Relaxed structures from a DFT study of an O vacancy holding one H in amorphous In-Ga-Zn oxide (In:Ga:Zn = 1:3:2)

They can include metastable forms and reference structures, such as a clean host or a free molecule. Learned potentials proposed many of the starting structures, and made any amorphous part.

A periodic cell (Ga36HIn12O95Zn24, charge -1), relaxed in r2SCAN:
168
Lattice="12.7676 0 0 0 12.7676 0 0 0 12.7676" pbc="T T T"
In 2.96 2.35 0.048
Ga 2.478 5.829 0.037
O 8.806 6.464 0.158
O 11.325 0.294 0.365
O 3.602 4.374 0.373
Ga 7.217 7.368 0.443
Ga 8.843 3.779 0.603
In 12.366 4.333 0.606
O 5.754 6.196 0.64
O 4.309 8.99 0.732
O 7.237 9.352 0.754
O 0.495 8.451 0.946
Zn 9.411 0.253 1.025
Ga 2.393 9.113 1.088
Ga 11.765 9.48 1.134
Ga 8.863 10.168 1.067
Ga 12.544 1.349 1.236
O 6.669 0.835 1.292
O 11.605 6.304 1.271
O 10.058 8.797 1.339
O 9.032 2.063 1.404
O 2.536 7.222 1.447
O 6.952 3.778 1.489
Zn 2.434 12.234 1.6
O 1.253 5.14 1.698
Ga 5.488 12.309 1.69
Zn 4.404 6.979 1.923
Zn 5.656 9.543 1.94
Ga 0.561 6.892 2.027
O 11.974 2.874 2.124
O 2.554 2.549 2.158
In 9.632 6.647 2.182
O 9.494 4.51 2.309
O 0.801 0.327 2.365
Ga 7.341 2.142 2.443
O 7.528 7.075 2.403
O 2.255 10.444 2.374
O 9.062 11.436 2.417
Ga 2.681 4.298 2.605
Zn 6.356 5.216 2.605
O 4.018 0.023 2.657
O 11.888 10.26 2.791
O 5.974 11.094 2.998
O 4.226 5.286 3.05
H 5.593 2.556 3.172
Ga 10.601 3.384 3.253
O 5.231 8.219 3.312
Zn 1.947 1.538 3.701
In 0.782 11.284 3.661
O 0.258 7.585 3.758
Zn 10.417 11.348 3.83
Zn 11.352 8.571 3.915
Zn 7.65 10.991 3.906
O 9.995 7.203 4.149
Ga 6.869 7.615 4.115
O 10.21 1.88 4.265
O 1.851 4.734 4.268
Ga 4.109 12.043 4.366
O 6.622 5.78 4.485
Ga 8.418 1.403 4.602
Zn 5.216 1.965 4.581
O 11.434 4.43 4.595
O 7.798 9.151 4.597
O 2.26 12.503 4.696
Zn 3.477 5.805 4.766
O 2.948 7.66 4.818
O 11.956 12.177 4.772
Ga 4.377 8.766 4.889
O 8.72 12.245 4.94
O 3.393 2.372 5.131
Ga 0.404 4.007 5.058
O 0.651 2.152 5.19
Ga 1.248 8.14 5.218
O 10.69 9.861 5.208
O 3.826 10.431 5.26
O 5.435 0.146 5.358
Zn 10.077 5.699 5.41
O 1.01 9.997 5.498
In 11.6 1.225 5.677
O 8.689 4.384 5.928
O 5.708 7.965 5.856
Ga 6.92 4.793 5.981
In 9.185 8.77 6.091
O 5.756 3.306 6.219
Zn 2.311 1.174 6.42
O 8.406 1.578 6.543
Ga 2.366 11.019 6.529
Ga 3.852 3.453 6.579
In 11.941 10.941 6.573
O 3.436 5.264 6.65
Ga 8.778 12.298 6.811
O 0.471 4.589 6.858
O 9.837 7.027 6.891
O 1.001 7.399 6.886
O 3.381 12.445 7.112
O 10.598 12.583 7.191
O 0.823 12.175 7.339
Ga 5.226 12.403 7.262
O 11.276 2.354 7.397
Zn 9.355 3.262 7.358
Ga 1.801 5.808 7.367
Zn 6.768 2.034 7.518
O 8.87 10.346 7.502
O 6.433 5.682 7.569
Ga 5.791 7.42 7.569
O 7.155 12.191 7.654
O 2.869 2.568 7.839
O 5.272 10.547 7.909
O 11.777 9.531 8.042
Ga 12.111 3.838 8.069
O 2.39 9.882 8.068
Zn 0.757 8.768 8.347
O 5.376 1.145 8.422
O 7.066 8.474 8.425
Ga 7.103 10.407 8.351
O 10.444 4.604 8.458
O 4.315 7.658 8.632
Ga 4.031 9.513 8.82
Zn 10.888 0.914 8.851
O 7.636 3.282 8.857
In 10.082 6.655 8.883
Zn 10.231 10.02 9.065
Ga 1.239 12.268 9.135
O 1.878 5.768 9.175
Ga 6.894 4.96 9.254
In 3.821 1.788 9.576
O 12.604 3.703 9.825
Zn 3.772 6.048 9.778
O 8.185 6.135 9.8
O 2.894 12.623 9.846
O 12.722 0.802 9.927
O 9.537 8.447 9.945
O 10.173 11.87 9.944
O 9.993 2.136 10.087
Ga 7.769 7.949 10.077
O 5.351 4.929 10.243
O 0.74 8.134 10.211
O 7.438 10.595 10.211
O 0.434 11.036 10.214
Ga 8.233 2.416 10.442
Ga 0.571 6.291 10.406
Zn 10.723 3.941 10.451
O 11.443 6.226 10.454
O 4.441 9.869 10.603
Ga 0.67 2.354 10.714
O 2.434 2.69 10.776
Ga 8.534 11.936 10.813
O 7.593 0.741 10.863
Ga 0.61 9.55 11.327
In 11.729 12.089 11.37
O 3.277 6.806 11.471
O 6.561 8.048 11.454
In 3.443 11.505 11.535
O 4.912 2.25 11.712
Zn 4.501 8.18 11.722
O 7.745 3.609 11.766
Zn 6.297 10.136 11.756
O 0.867 5.436 11.972
Zn 10.526 6.354 12.141
Zn 6.171 0.894 12.152
O 11.835 10.153 12.206
In 5.653 4.268 12.315
O 2.101 10.054 12.26
O 10.471 4.233 12.356
O 0.491 2.432 12.596
O 8.967 11.525 12.553
O 5.373 11.744 12.611
O 2.697 0.275 12.71

A periodic cell (Ga36HIn12O95Zn24, charge -1), relaxed in HSE06:
168
Lattice="12.7676 0 0 0 12.7676 0 0 0 12.7676" pbc="T T T"
In 2.983 2.348 0.038
Ga 2.471 5.83 0.029
O 8.82 6.49 0.156
O 11.341 0.299 0.351
O 3.595 4.377 0.358
Ga 7.224 7.364 0.439
Ga 8.85 3.764 0.6
In 12.369 4.335 0.603
O 5.762 6.192 0.636
O 7.254 9.341 0.746
O 4.307 8.974 0.751
Zn 9.435 0.241 1.031
O 0.495 8.454 0.953
Ga 2.391 9.115 1.097
Ga 11.774 9.486 1.149
Ga 8.872 10.163 1.065
Ga 12.551 1.357 1.225
O 6.644 0.846 1.301
O 11.608 6.3 1.267
O 10.072 8.806 1.348
O 9.023 2.051 1.391
O 2.526 7.22 1.438
O 6.96 3.778 1.49
Zn 2.439 12.254 1.617
O 1.249 5.143 1.687
Ga 5.498 12.299 1.701
Zn 4.399 6.983 1.916
Zn 5.678 9.523 1.936
Ga 0.559 6.892 2.024
O 2.561 2.55 2.14
O 11.965 2.877 2.106
In 9.631 6.638 2.172
O 9.502 4.505 2.294
O 0.794 0.334 2.362
Ga 7.342 2.145 2.433
O 7.53 7.07 2.402
O 2.23 10.452 2.368
O 9.084 11.424 2.415
Ga 2.68 4.299 2.582
Zn 6.354 5.217 2.602
O 4.032 12.76 2.676
O 11.902 10.262 2.803
O 4.213 5.29 3.039
O 6.019 11.077 2.967
H 5.595 2.579 3.175
Ga 10.607 3.389 3.249
O 5.238 8.215 3.32
Zn 1.931 1.558 3.695
In 0.784 11.294 3.667
O 0.268 7.589 3.756
Zn 10.43 11.338 3.837
Zn 11.353 8.561 3.918
Zn 7.67 10.972 3.905
O 10.005 7.188 4.125
Ga 6.873 7.611 4.114
O 1.838 4.719 4.245
O 10.208 1.891 4.266
Ga 4.081 12.059 4.397
O 6.624 5.784 4.489
Ga 8.42 1.399 4.601
Zn 5.214 1.97 4.587
O 11.43 4.43 4.591
O 7.813 9.13 4.613
Zn 3.439 5.81 4.75
O 2.244 12.522 4.692
O 2.949 7.671 4.823
O 11.962 12.182 4.783
Ga 4.381 8.769 4.889
O 8.723 12.244 4.94
O 3.386 2.371 5.132
Ga 0.396 4.011 5.055
O 0.629 2.16 5.181
Ga 1.251 8.15 5.216
O 10.701 9.855 5.217
O 3.815 10.43 5.255
O 5.423 0.147 5.366
Zn 10.068 5.707 5.41
O 1.015 10.004 5.501
In 11.591 1.231 5.667
O 8.675 4.402 5.949
O 5.705 7.977 5.861
Ga 6.907 4.802 5.987
In 9.196 8.784 6.103
O 5.742 3.318 6.228
Zn 2.317 1.16 6.409
O 8.394 1.578 6.538
Ga 3.838 3.453 6.572
O 3.403 5.253 6.636
Ga 2.364 10.999 6.552
In 11.944 10.954 6.572
Ga 8.776 12.303 6.805
O 0.461 4.59 6.855
O 9.85 7.048 6.894
O 0.999 7.402 6.879
O 3.384 12.428 7.099
O 10.593 12.585 7.186
Ga 5.228 12.393 7.263
O 11.274 2.351 7.385
Zn 9.349 3.26 7.358
Ga 1.784 5.81 7.365
O 0.831 12.155 7.356
Zn 6.753 2.042 7.518
O 8.868 10.348 7.501
O 6.418 5.691 7.571
Ga 5.794 7.433 7.57
O 7.155 12.184 7.643
O 2.875 2.55 7.831
O 5.276 10.549 7.924
O 11.787 9.564 8.043
Ga 12.105 3.831 8.063
O 2.4 9.868 8.079
O 5.37 1.13 8.426
O 10.45 4.606 8.448
O 7.062 8.482 8.431
Zn 0.751 8.768 8.351
Ga 7.107 10.413 8.357
O 4.327 7.667 8.639
Ga 4.04 9.514 8.834
Zn 10.893 0.915 8.851
O 7.612 3.284 8.863
In 10.068 6.642 8.877
Zn 10.229 10.017 9.062
O 1.863 5.782 9.171
Ga 1.232 12.256 9.15
Ga 6.88 4.963 9.251
In 3.802 1.755 9.554
O 12.603 3.676 9.811
Zn 3.766 6.059 9.78
O 8.176 6.135 9.782
O 12.722 0.791 9.937
O 9.533 8.434 9.926
O 2.891 12.601 9.853
O 10.176 11.871 9.96
O 9.972 2.149 10.059
Ga 7.768 7.944 10.073
O 0.723 8.141 10.222
O 7.447 10.609 10.21
O 0.436 11.036 10.239
O 5.354 4.941 10.254
Ga 8.221 2.421 10.442
Zn 10.732 3.933 10.447
O 11.439 6.223 10.437
Ga 0.563 6.302 10.407
O 4.442 9.875 10.615
Ga 0.671 2.345 10.716
O 2.439 2.646 10.771
Ga 8.538 11.944 10.822
O 7.598 0.746 10.875
Ga 0.617 9.551 11.343
In 11.727 12.078 11.373
O 3.273 6.811 11.471
O 6.569 8.051 11.452
In 3.447 11.503 11.549
O 4.92 2.265 11.727
Zn 4.5 8.182 11.733
O 7.749 3.611 11.769
Zn 6.304 10.138 11.75
O 0.86 5.442 11.967
Zn 10.542 6.348 12.144
Zn 6.17 0.898 12.163
O 11.851 10.162 12.226
In 5.653 4.271 12.313
O 2.115 10.046 12.262
O 10.479 4.232 12.354
O 0.489 2.438 12.589
O 8.97 11.521 12.555
O 5.372 11.738 12.621
O 2.728 0.277 12.719

A periodic cell (Ga36HIn12O95Zn24, charge +1), relaxed in r2SCAN:
168
Lattice="12.7676 0 0 0 12.7676 0 0 0 12.7676" pbc="T T T"
In 2.914 2.366 0.005
Ga 2.446 5.866 0.028
O 8.839 6.374 0.09
Ga 8.934 4.45 0.308
O 11.358 0.318 0.362
O 3.532 4.383 0.361
Ga 7.212 7.31 0.484
In 12.388 4.351 0.571
O 7.239 9.414 0.645
O 4.359 8.883 0.772
O 5.958 5.859 0.861
O 0.507 8.486 0.968
Zn 9.536 0.212 1.15
Ga 2.416 9.134 1.118
Ga 11.777 9.517 1.135
Ga 8.864 10.175 1.057
O 6.738 0.823 1.158
Ga 12.586 1.375 1.207
O 11.576 6.351 1.245
O 10.074 8.788 1.228
O 2.528 7.23 1.426
Zn 2.5 12.303 1.63
O 1.208 5.178 1.675
Ga 5.53 12.326 1.658
O 9.185 1.993 1.827
Zn 4.4 7.014 1.941
Zn 5.727 9.549 1.921
O 11.9 2.884 2.046
Ga 0.56 6.93 2.033
O 2.485 2.579 2.115
O 9.272 4.554 2.162
In 9.668 6.725 2.225
Ga 7.445 2.073 2.252
O 7.657 7.356 2.33
O 0.813 0.345 2.353
O 2.298 10.496 2.369
O 9.091 11.385 2.475
Ga 2.588 4.309 2.616
O 4.111 0.125 2.659
Zn 6.052 4.98 2.739
O 11.898 10.251 2.81
O 6.042 11.12 2.948
O 6.2 3.088 3.044
Ga 10.382 3.234 3.051
O 4.098 5.34 3.059
O 5.269 8.238 3.3
Zn 1.928 1.587 3.677
In 0.801 11.322 3.655
O 0.275 7.586 3.769
H 7.401 1.252 3.889
Zn 7.67 10.968 3.935
Zn 10.449 11.298 3.885
Zn 11.397 8.574 3.965
Ga 6.912 7.645 4.064
O 1.742 4.781 4.242
O 10.012 7.225 4.187
O 10.165 1.874 4.366
O 11.284 4.394 4.383
O 6.713 5.819 4.393
Ga 4.143 12.136 4.381
Zn 5.32 2.087 4.531
O 7.817 9.158 4.64
O 2.287 12.584 4.667
Zn 3.335 5.878 4.759
O 2.958 7.752 4.758
O 11.971 12.175 4.795
Ga 8.571 1.209 4.937
Ga 0.244 4.045 4.935
Ga 4.418 8.819 4.875
O 3.47 2.466 4.985
O 0.635 2.213 5.136
O 8.781 12.107 5.096
Ga 1.269 8.202 5.209
O 3.865 10.493 5.228
O 5.491 0.235 5.342
O 10.741 9.836 5.275
Zn 10.055 5.646 5.373
O 1.041 10.051 5.491
In 11.665 1.217 5.71
O 5.717 7.982 5.844
O 8.676 4.335 5.911
Ga 6.934 4.836 5.916
In 9.21 8.737 6.102
O 5.776 3.355 6.218
Zn 2.372 1.198 6.332
Ga 3.856 3.502 6.49
Ga 2.406 11.046 6.529
O 3.389 5.295 6.614
In 11.987 10.931 6.622
O 8.421 1.569 6.734
O 0.35 4.661 6.748
O 9.794 6.971 6.886
O 1.01 7.447 6.863
Ga 8.851 12.103 6.977
O 3.434 12.477 7.062
Ga 5.279 12.412 7.249
Ga 1.729 5.808 7.293
O 0.852 12.204 7.321
O 10.634 12.556 7.252
O 11.276 2.348 7.411
Zn 9.352 3.277 7.388
O 6.471 5.737 7.501
Zn 6.753 2.096 7.591
Ga 5.782 7.459 7.557
O 8.883 10.246 7.604
O 2.866 2.582 7.722
O 7.181 12.137 7.705
O 5.275 10.548 7.905
Ga 12.11 3.856 8.021
O 11.794 9.535 8.117
O 2.392 9.927 8.069
O 5.391 1.135 8.438
O 10.438 4.615 8.449
Zn 0.788 8.775 8.359
Ga 7.078 10.374 8.437
O 7.011 8.457 8.543
O 4.28 7.689 8.59
Ga 4.026 9.537 8.81
Zn 10.853 0.943 8.89
In 10.052 6.672 8.877
O 7.624 3.296 8.968
O 1.843 5.77 9.106
Ga 1.229 12.295 9.12
Ga 6.888 4.99 9.159
Zn 10.246 9.975 9.165
In 3.777 1.806 9.478
Zn 3.711 6.101 9.666
O 12.628 3.753 9.773
O 8.182 6.085 9.832
O 2.894 12.646 9.81
O 12.703 0.824 9.914
O 9.507 8.411 10.048
O 10.157 11.875 9.971
O 5.292 4.93 10.058
O 9.976 2.175 10.163
Ga 7.743 7.884 10.163
O 0.884 8.152 10.227
Ga 0.571 6.315 10.344
O 7.438 10.615 10.283
O 0.487 11.074 10.251
Zn 10.745 3.977 10.364
O 11.469 6.347 10.401
Ga 8.225 2.47 10.569
O 4.465 9.889 10.6
Ga 0.661 2.383 10.664
O 2.429 2.712 10.71
O 7.591 0.78 10.896
Ga 8.535 11.97 10.874
Ga 0.654 9.567 11.331
In 11.736 12.1 11.369
O 3.496 6.652 11.502
O 6.517 7.867 11.539
In 3.407 11.539 11.506
O 4.882 2.322 11.683
Zn 4.44 8.24 11.686
Zn 6.279 10.153 11.776
O 0.852 5.513 11.943
O 7.648 3.6 12.03
Zn 6.066 0.892 12.051
In 5.399 4.408 12.083
Zn 10.711 6.606 12.147
O 10.575 4.359 12.231
O 11.871 10.161 12.197
O 2.174 10.015 12.256
O 0.511 2.47 12.556
O 9.025 11.581 12.604
O 5.321 11.777 12.597
O 2.668 0.296 12.7

A periodic cell (Ga36HIn12O95Zn24, charge +1), relaxed in HSE06:
168
Lattice="12.7676 0 0 0 12.7676 0 0 0 12.7676" pbc="T T T"
In 2.973 2.359 0.008
Ga 2.418 5.923 0.018
O 8.853 6.377 0.092
O 11.355 0.35 0.34
Ga 8.976 4.457 0.302
O 3.469 4.443 0.36
Ga 7.232 7.311 0.491
In 12.412 4.356 0.565
O 7.246 9.425 0.661
O 4.353 8.906 0.78
O 5.956 5.889 0.882
O 0.504 8.494 0.97
Ga 2.412 9.148 1.115
Ga 8.871 10.182 1.057
Zn 9.532 0.216 1.155
O 6.861 0.72 1.235
Ga 12.604 1.388 1.173
O 11.572 6.368 1.244
Ga 11.774 9.515 1.16
O 10.073 8.8 1.255
O 2.522 7.254 1.434
Zn 2.502 12.317 1.619
O 1.184 5.211 1.679
Ga 5.558 12.306 1.676
O 9.207 1.998 1.863
Zn 4.391 7.026 1.948
Zn 5.738 9.53 1.935
O 11.912 2.888 2.017
Ga 0.544 6.946 2.04
O 2.484 2.595 2.079
O 9.302 4.558 2.15
In 9.674 6.722 2.223
O 0.809 0.349 2.328
Ga 7.466 2.068 2.264
O 7.668 7.353 2.336
O 2.283 10.51 2.359
O 9.091 11.382 2.477
O 4.126 0.117 2.64
Ga 2.595 4.33 2.553
Zn 6.046 4.98 2.773
O 11.906 10.256 2.823
O 6.207 3.082 3.015
Ga 10.402 3.231 3.039
O 4.095 5.347 3.049
O 6.02 11.097 2.981
O 5.274 8.232 3.319
Zn 1.918 1.604 3.624
In 0.8 11.331 3.646
O 0.28 7.601 3.775
H 7.389 1.309 3.946
Zn 7.673 10.958 3.941
Zn 10.451 11.301 3.881
Zn 11.392 8.569 3.976
Ga 6.92 7.642 4.068
O 1.744 4.753 4.205
O 10.02 7.21 4.178
O 10.166 1.892 4.384
O 11.291 4.384 4.38
O 6.714 5.826 4.423
Ga 4.142 12.116 4.351
Zn 5.328 2.082 4.51
O 2.292 12.588 4.629
Zn 3.287 5.888 4.729
O 7.827 9.143 4.656
O 2.96 7.766 4.767
O 11.976 12.183 4.789
O 3.481 2.466 4.929
Ga 0.251 4.044 4.922
Ga 4.424 8.821 4.893
Ga 8.58 1.229 4.967
O 0.625 2.205 5.102
O 8.773 12.125 5.094
Ga 1.273 8.22 5.211
O 3.862 10.498 5.241
O 5.473 0.221 5.323
O 10.726 9.842 5.269
Zn 10.051 5.642 5.373
O 1.047 10.064 5.481
In 11.662 1.22 5.695
O 5.719 7.997 5.866
O 8.66 4.36 5.955
Ga 6.919 4.848 5.953
In 9.219 8.739 6.112
Zn 2.336 1.189 6.219
O 5.752 3.364 6.216
Ga 3.828 3.508 6.423
Ga 2.404 11.049 6.547
O 3.362 5.287 6.584
In 11.979 10.934 6.596
O 0.357 4.654 6.736
O 8.415 1.586 6.758
O 9.803 6.984 6.892
O 1.01 7.449 6.855
Ga 8.851 12.086 6.968
O 3.418 12.508 7.063
Ga 5.282 12.391 7.201
O 10.627 12.549 7.24
Ga 1.721 5.811 7.29
O 0.838 12.168 7.319
O 11.305 2.33 7.4
Zn 9.366 3.278 7.401
O 6.429 5.732 7.538
Zn 6.736 2.117 7.606
O 2.772 2.582 7.603
Ga 5.775 7.468 7.574
O 8.869 10.24 7.598
O 7.176 12.126 7.676
O 5.265 10.556 7.909
Ga 12.141 3.83 8.014
O 11.783 9.54 8.073
O 2.391 9.921 8.069
O 5.368 1.111 8.404
O 10.479 4.601 8.444
Zn 0.769 8.78 8.354
Ga 7.069 10.381 8.441
O 4.279 7.704 8.604
O 6.994 8.47 8.562
Ga 4.022 9.549 8.826
Zn 10.868 0.937 8.884
In 10.046 6.646 8.871
O 7.581 3.303 8.996
O 1.836 5.777 9.101
Zn 10.249 9.971 9.147
Ga 1.152 12.208 9.125
In 3.598 1.597 9.213
Ga 6.859 4.996 9.203
Zn 3.707 6.118 9.69
O 12.679 3.69 9.756
O 8.18 6.091 9.815
O 2.836 12.501 9.784
O 12.714 0.79 9.93
O 9.512 8.401 10.021
O 10.146 11.879 9.97
O 9.97 2.189 10.126
O 5.303 4.983 10.157
Ga 7.752 7.884 10.158
O 0.837 8.163 10.226
O 0.374 11.018 10.235
Ga 0.569 6.332 10.337
O 7.436 10.639 10.279
Zn 10.805 3.953 10.364
O 11.469 6.328 10.378
Ga 8.237 2.487 10.575
O 4.476 9.902 10.611
Ga 0.725 2.338 10.661
O 2.528 2.545 10.662
O 7.599 0.799 10.919
Ga 8.531 11.984 10.876
Ga 0.632 9.561 11.352
In 11.694 12.082 11.384
O 3.419 6.738 11.485
In 3.427 11.527 11.534
O 6.546 7.885 11.552
Zn 4.467 8.249 11.703
Zn 6.297 10.169 11.784
O 0.833 5.537 11.939
O 7.712 3.607 12.033
Zn 6.133 0.918 12.14
O 4.988 2.395 12.108
Zn 10.734 6.589 12.142
In 5.396 4.434 12.169
O 10.616 4.368 12.226
O 2.162 10.02 12.248
O 11.869 10.171 12.237
O 0.554 2.482 12.535
O 9.05 11.575 12.595
O 5.337 11.79 12.615
O 2.674 0.288 12.68

A periodic cell (Ga36HIn12O95Zn24, charge +1), relaxed in r2SCAN:
168
Lattice="12.7676 0 0 0 12.7676 0 0 0 12.7676" pbc="T T T"
In 3.169 2.385 0.007
Ga 2.484 6.019 0.044
O 3.394 0.198 0.173
O 8.841 6.464 0.229
O 3.552 4.503 0.282
O 11.327 0.367 0.465
O 5.565 6.71 0.502
Ga 7.284 7.473 0.538
O 4.203 9.573 0.517
Ga 9.107 3.945 0.55
In 12.499 4.38 0.645
Ga 6.931 2.392 0.652
O 7.219 9.399 0.912
O 8.758 2.103 0.992
O 0.481 8.479 1.033
Zn 9.42 0.312 1.088
Ga 2.34 9.23 1.082
Ga 11.732 9.509 1.229
Ga 8.842 10.239 1.176
Ga 12.58 1.423 1.293
O 11.59 6.321 1.346
O 6.591 4.069 1.363
O 2.686 7.394 1.413
Ga 5.08 12.493 1.356
O 10.011 8.838 1.474
Zn 2.296 12.216 1.521
O 6.45 0.929 1.735
O 1.308 5.306 1.754
Zn 5.517 9.616 1.915
O 2.572 2.639 2.025
O 11.871 2.929 2.11
Zn 4.427 6.937 2.104
Ga 0.488 6.961 2.12
O 9.411 4.5 2.326
In 9.626 6.676 2.258
O 0.858 0.385 2.381
O 2.228 10.502 2.443
O 7.474 6.97 2.472
O 8.953 11.567 2.475
Ga 2.695 4.343 2.601
O 3.831 0.175 2.725
H 6.69 1.033 2.674
Zn 6.482 5.074 2.898
O 11.851 10.331 2.854
O 5.706 11.268 2.857
O 4.251 5.274 3.105
Ga 10.545 3.433 3.324
O 5.218 8.298 3.323
Zn 2.512 1.506 3.595
In 0.745 11.376 3.716
O 0.21 7.622 3.842
Zn 7.412 11.164 3.913
Zn 10.295 11.412 3.893
Zn 11.306 8.625 3.992
O 9.958 7.216 4.215
Ga 6.858 7.641 4.155
Ga 4.213 11.876 4.173
O 9.952 1.942 4.268
O 1.887 4.622 4.286
O 11.411 4.425 4.643
O 7.728 9.258 4.554
O 6.651 5.745 4.651
Zn 5.742 1.836 4.848
O 3.864 2.394 4.824
Zn 3.445 5.785 4.811
O 2.935 7.652 4.819
O 11.888 12.253 4.777
Ga 8.191 1.53 4.874
O 2.312 12.444 4.881
Ga 4.372 8.736 4.957
O 8.577 12.328 5.02
Ga 0.397 3.967 5.063
O 0.575 2.114 5.17
O 10.601 9.933 5.227
Ga 1.248 8.188 5.267
O 3.878 10.43 5.334
O 5.544 12.616 5.258
Zn 10.018 5.714 5.499
O 0.997 10.044 5.518
In 11.434 1.294 5.653
O 5.75 7.937 5.854
O 8.712 4.316 6.023
Ga 6.938 4.699 6.144
In 9.09 8.848 6.1
Zn 1.923 1.1 6.28
Ga 3.877 3.346 6.421
Ga 2.398 11.126 6.537
O 5.799 3.185 6.552
O 3.458 5.154 6.645
In 11.925 10.985 6.551
O 8.406 1.562 6.842
O 0.521 4.584 6.841
O 9.713 7.087 6.91
O 1.05 7.393 6.916
Ga 8.723 12.333 6.896
Ga 5.282 11.993 6.982
O 10.585 12.588 7.211
O 3.562 12.517 7.324
O 11.308 2.343 7.44
Ga 1.85 5.787 7.37
O 0.88 12.23 7.373
O 2.71 2.415 7.508
Zn 9.37 3.276 7.534
O 8.8 10.439 7.535
Ga 5.863 7.426 7.59
O 6.493 5.69 7.662
O 6.997 12.269 7.738
O 5.33 10.305 7.801
O 11.746 9.502 7.944
Zn 6.734 1.854 7.96
O 2.382 9.919 8.037
Ga 12.211 3.804 8.071
Zn 0.738 8.787 8.328
O 10.586 4.666 8.44
Ga 7.108 10.385 8.435
O 4.29 7.611 8.509
O 7.133 8.451 8.482
Ga 3.991 9.434 8.796
Zn 10.911 0.928 8.893
In 10.175 6.711 8.861
O 7.721 3.324 9.003
In 3.454 1.252 9.055
Zn 10.312 10.104 9.082
O 1.915 5.759 9.184
Ga 1.05 12.093 9.226
O 5.453 1.289 9.3
Ga 6.976 5.006 9.342
O 0.013 3.654 9.817
Zn 3.791 6.146 9.77
O 8.322 6.135 9.872
O 9.646 8.503 9.937
O 12.718 0.742 10.044
O 10.136 11.949 9.955
O 2.692 12.297 9.992
O 10.144 2.253 10.139
Ga 7.903 7.945 10.108
O 0.043 10.899 10.123
O 0.754 8.167 10.21
O 7.446 10.708 10.23
O 5.435 5.135 10.33
Zn 10.917 4.058 10.428
Ga 0.624 6.325 10.401
O 11.491 6.234 10.473
O 4.493 9.743 10.542
Ga 8.415 2.522 10.57
O 2.608 2.307 10.725
Ga 0.776 2.287 10.756
Ga 8.541 12.001 10.895
O 7.756 0.873 11.039
Zn 5.81 0.811 11.127
Ga 0.468 9.555 11.332
O 3.266 6.945 11.434
O 6.764 8.17 11.502
In 11.589 12.081 11.484
In 3.558 11.261 11.62
Zn 6.401 10.146 11.786
O 7.819 3.678 11.905
Zn 4.648 8.138 11.887
O 0.892 5.526 12.006
Zn 10.592 6.442 12.182
O 10.651 4.322 12.347
O 11.731 10.131 12.29
O 1.847 10.266 12.323
O 5.363 2.328 12.353
In 5.546 4.724 12.371
O 5.634 11.905 12.353
O 0.615 2.445 12.637
O 9.075 11.526 12.596
